Relaxed structures: Pm-3m TmTl(111) on P63/mmc AlTi4N3(0001)

1 cell of TmTl(111) on 3 of AlTi4N3(0001), with [1-10] along [1-100]; the film is strained by −1.6% and −1.6% in the plane and +1.9% along its normal. The learned potential PET-MAD placed the film on the substrate, for up to three pairs of terminations. DFT then relaxed up to 6 Å on each side of the interface, with the rest of the substrate held and the rest of the film rigid, and the same atoms of each slab alone.

The interface (3 Al, 9 N, 12 Ti, 6 Tl and 6 Tm atoms), relaxed in r2SCAN+rVV10:
36
Lattice="0 5.1589 0 -4.4677 -2.5794 0 0 0 38.4" pbc="T T F"
Al -1.493 0.855 7.37
Al -2.982 3.435 7.37
Al -0.004 3.435 7.37
Ti -2.983 -0.001 9.591
Ti -0.004 -0.001 9.591
Ti -1.494 2.578 9.591
N -1.493 -0.861 10.744
N -2.982 1.719 10.744
N -0.004 1.719 10.744
Ti -2.985 -1.721 11.94
Ti -1.496 0.859 11.94
Ti -0.007 3.438 11.94
N -2.986 0 13.186
N -0.009 0.001 13.185
N -1.494 2.58 13.185
Ti -2.983 1.719 14.444
Ti -0.008 1.721 14.445
Ti -1.493 -0.859 14.451
N -1.504 0.847 15.661
N -2.966 3.437 15.66
N -0.012 3.455 15.664
Ti -4.461 -2.572 16.78
Ti -3.002 0.018 16.78
Ti -1.503 2.564 16.784
Tl -1.506 -0.849 19.105
Tm -2.995 1.731 19.683
Tl -0.022 1.727 20.997
Tm -1.506 -0.847 22.132
Tl -2.995 1.73 23.138
Tm -0.023 1.732 24.283
Tl -1.512 -0.848 25.374
Tm -3.003 1.731 26.529
Tl -0.025 1.733 27.599
Tm -1.516 -0.848 28.802
Tl -3.005 1.729 30.186
Tm -0.026 1.731 30.811

The strained slab of Pm-3m TmTl(111) alone (6 Tl and 6 Tm atoms), relaxed in r2SCAN+rVV10:
12
Lattice="0 5.1589 0 -4.4677 -2.5794 0 0 0 25.6" pbc="T T F"
Tl -1.499 -0.845 6.978
Tm -2.983 1.743 7.98
Tl -0.004 1.744 8.867
Tm -1.494 -0.835 10.201
Tl -2.985 1.74 11.231
Tm -0.006 1.743 12.31
Tl -1.495 -0.836 13.401
Tm -2.986 1.743 14.556
Tl -0.007 1.745 15.627
Tm -1.499 -0.836 16.829
Tl -2.987 1.741 18.213
Tm -0.009 1.743 18.838

The interface (3 Al, 9 N, 12 Ti, 6 Tl and 6 Tm atoms), relaxed in r2SCAN+rVV10:
36
Lattice="0 5.1589 0 -4.4677 -2.5794 0 0 0 38.4" pbc="T T F"
Al -1.493 0.855 7.364
Al -2.982 3.435 7.364
Al -0.004 3.435 7.364
Ti -2.983 -0.001 9.585
Ti -0.004 -0.001 9.585
Ti -1.494 2.578 9.585
N -1.493 -0.861 10.738
N -2.982 1.719 10.738
N -0.004 1.719 10.738
Ti -2.985 -1.721 11.934
Ti -1.496 0.859 11.934
Ti -0.007 3.438 11.934
N -2.984 -0.004 13.177
N -0.011 0.002 13.177
N -1.494 2.581 13.177
Ti -1.499 -0.858 14.44
Ti -2.986 1.719 14.441
Ti -0.007 1.719 14.439
N -4.458 0.852 15.65
N -2.997 -1.73 15.653
N -1.498 0.876 15.653
Ti -2.971 -0.012 16.782
Ti -0.021 -0.006 16.773
Ti -1.496 2.597 16.778
Tl -0.04 1.724 19.246
Tm -3.022 1.725 19.302
Tm -1.531 -0.866 20.68
Tl -3.027 1.714 22.238
Tm -0.051 1.715 22.895
Tl -1.539 -0.851 24.275
Tm -3.029 1.729 25.366
Tl -0.05 1.73 26.536
Tm -1.542 -0.851 27.617
Tl -3.033 1.73 28.988
Tm -0.052 1.73 29.941
Tl -1.54 -0.849 30.909

The strained slab of Pm-3m TmTl(111) alone (6 Tl and 6 Tm atoms), relaxed in r2SCAN+rVV10:
12
Lattice="0 5.1589 0 -4.4677 -2.5794 0 0 0 25.6" pbc="T T F"
Tm -3.026 1.695 6.972
Tl -0.05 1.692 7.439
Tm -1.538 4.27 8.823
Tl -3.022 1.699 10.058
Tm -0.043 1.698 11.087
Tl -1.525 -0.869 12.199
Tm -3.014 1.71 13.289
Tl -0.035 1.711 14.46
Tm -1.528 -0.869 15.54
Tl -3.019 1.711 16.912
Tm -0.038 1.712 17.865
Tl -1.526 -0.868 18.832

The interface (3 Al, 9 N, 12 Ti, 6 Tl and 6 Tm atoms), relaxed in r2SCAN+rVV10:
36
Lattice="0 5.1589 0 -4.4677 -2.5794 0 0 0 38.4" pbc="T T F"
Ti -2.977 -0.006 7.407
Ti -4.466 2.573 7.407
Ti -1.487 2.573 7.407
N -4.466 0.859 8.541
N -1.488 0.859 8.541
N -2.977 3.439 8.541
Ti -4.467 -0.861 9.772
Ti -2.978 1.719 9.772
Ti -1.489 4.298 9.772
N -2.974 -0.001 11.01
N -4.463 2.578 11.01
N -1.485 2.578 11.01
Ti -4.462 0.855 12.263
Ti -1.484 0.86 12.263
Ti -2.97 3.437 12.263
N -4.465 -0.863 13.472
N -2.97 1.72 13.471
N -1.48 4.294 13.472
Ti -2.97 -0.005 14.607
Ti -4.458 2.574 14.608
Ti -1.482 2.575 14.647
Al -1.447 0.874 16.831
Al -2.97 3.396 16.834
Al -0.022 3.452 16.831
Tl -2.975 0 19.015
Tm -4.462 2.582 19.654
Tl -1.487 2.574 21.155
Tm -2.969 0 22.117
Tl -4.459 2.577 23.213
Tm -1.48 2.576 24.367
Tl -2.969 -0.003 25.457
Tm -4.461 2.576 26.613
Tl -1.482 2.578 27.683
Tm -2.974 -0.003 28.886
Tl -4.462 2.574 30.27
Tm -1.484 2.576 30.895
